Relaxed structures: P63/mmc C(0001) on P-3m1 SnSe2(0001)

7 cells of C(0001) on 3 of SnSe2(0001), with [5-4-10] along [1-100]; the film is strained by +2.2% and +2.2% in the plane and +0.4% along its normal. The learned potential PET-MAD placed the film on the substrate, for up to three pairs of terminations. DFT then relaxed up to 6 Å on each side of the interface, with the rest of the substrate held and the rest of the film rigid, and the same atoms of each slab alone.

The interface (C56Se24Sn12), relaxed in r2SCAN+rVV10:
92
Lattice="0 6.6416 0 -5.7518 -3.3208 0 0 0 50.4" pbc="T T F"
Se -3.827 -2.209 7.324
Se -5.744 1.112 7.324
Se -1.91 1.112 7.324
Sn -3.827 0.003 8.892
Sn -5.744 3.324 8.892
Sn -1.909 3.324 8.892
Se -5.747 -1.104 10.465
Se -1.912 -1.104 10.465
Se -3.83 2.217 10.465
Se -3.834 -2.214 13.498
Se -1.917 1.107 13.498
Se 0 4.428 13.498
Sn -3.834 0 15.074
Sn 0 0 15.074
Sn -1.917 3.321 15.074
Se -1.917 -1.107 16.649
Se -3.834 2.214 16.649
Se 0 2.214 16.649
Se -3.834 -2.214 19.718
Se -1.917 1.107 19.718
Se 0 4.428 19.718
Sn -3.834 0 21.294
Sn 0 0 21.294
Sn -1.917 3.321 21.294
Se -1.917 -1.107 22.869
Se -3.834 2.214 22.869
Se 0 2.214 22.869
Se -3.836 -2.201 25.942
Se -5.749 1.116 25.944
Se -1.912 1.118 25.951
Sn -5.748 -3.313 27.518
Sn -3.833 0.009 27.513
Sn -1.918 3.338 27.515
Se -5.75 -1.092 29.086
Se -1.921 -1.09 29.093
Se -3.83 2.217 29.091
C -5.424 -2.775 32.577
C -5.697 -1.354 32.584
C -3.233 -0.879 32.58
C -4.603 -0.403 32.579
C -0.767 -0.401 32.577
C -2.137 0.07 32.583
C -4.876 1.021 32.58
C -2.411 1.494 32.583
C -3.78 1.971 32.583
C -1.314 2.444 32.577
C -4.057 3.394 32.574
C -1.589 3.867 32.571
C -2.959 4.339 32.572
C -0.494 4.817 32.574
C -5.407 -2.772 35.967
C -4.312 -1.822 35.967
C -4.584 -0.399 35.968
C -2.121 0.076 35.968
C -3.49 0.552 35.969
C -1.025 1.025 35.967
C -3.763 1.975 35.967
C -5.134 2.446 35.968
C -1.298 2.448 35.968
C -2.666 2.924 35.969
C -0.201 3.396 35.969
C -2.943 4.346 35.967
C -0.478 4.818 35.968
C -1.847 5.295 35.969
C -5.346 -2.772 39.328
C -5.62 -1.349 39.328
C -3.155 -0.874 39.328
C -4.524 -0.4 39.328
C -2.059 0.074 39.328
C -4.798 1.023 39.328
C -2.333 1.498 39.328
C -3.703 1.972 39.328
C -1.238 2.446 39.328
C -3.977 3.395 39.328
C -1.512 3.869 39.328
C -2.881 4.344 39.328
C -0.416 4.819 39.328
C -0.69 6.242 39.328
C -5.336 -2.767 42.87
C -4.24 -1.818 42.87
C -4.514 -0.395 42.87
C -2.049 0.08 42.87
C -3.419 0.554 42.87
C -0.954 1.028 42.87
C -3.693 1.977 42.87
C -5.062 2.452 42.87
C -1.228 2.452 42.87
C -2.597 2.926 42.87
C -0.132 3.401 42.87
C -2.871 4.349 42.87
C -0.406 4.824 42.87
C -1.775 5.298 42.87

The strained slab of P63/mmc C(0001) alone (C56), relaxed in r2SCAN+rVV10:
56
Lattice="0 6.6416 0 -5.7518 -3.3208 0 0 0 24" pbc="T T F"
C -5.379 -2.744 6.946
C -5.653 -1.322 6.941
C -3.185 -0.844 6.949
C -4.555 -0.371 6.94
C -4.83 1.052 6.948
C -1.27 2.477 6.949
C -0.722 -0.374 6.954
C -2.088 0.105 6.951
C -2.365 1.526 6.95
C -3.732 2.001 6.95
C -4.01 3.423 6.951
C -1.545 3.898 6.956
C -2.913 4.374 6.952
C -0.447 4.846 6.955
C -5.447 -2.744 10.349
C -4.349 -1.795 10.347
C -4.624 -0.374 10.345
C -2.161 0.105 10.348
C -3.53 0.579 10.345
C -1.064 1.052 10.348
C -3.803 2.002 10.348
C -5.173 2.475 10.35
C -1.338 2.475 10.347
C -2.705 2.95 10.349
C -0.24 3.426 10.347
C -2.98 4.371 10.349
C -0.516 4.847 10.35
C -1.883 5.324 10.351
C -5.358 -2.741 13.751
C -5.632 -1.318 13.751
C -3.167 -0.844 13.751
C -4.536 -0.369 13.751
C -0.702 -0.369 13.751
C -2.071 0.105 13.751
C -4.81 1.054 13.751
C -2.345 1.528 13.751
C -3.714 2.003 13.751
C -1.249 2.477 13.751
C -3.988 3.426 13.751
C -1.523 3.9 13.751
C -2.893 4.375 13.751
C -0.428 4.849 13.751
C -5.348 -2.736 17.292
C -4.252 -1.787 17.292
C -4.526 -0.364 17.292
C -2.061 0.11 17.292
C -3.43 0.585 17.292
C -0.965 1.059 17.292
C -3.704 2.008 17.292
C -5.074 2.482 17.292
C -1.239 2.482 17.292
C -2.609 2.957 17.292
C -0.143 3.431 17.292
C -2.882 4.38 17.292
C -0.417 4.854 17.292
C -1.787 5.329 17.292
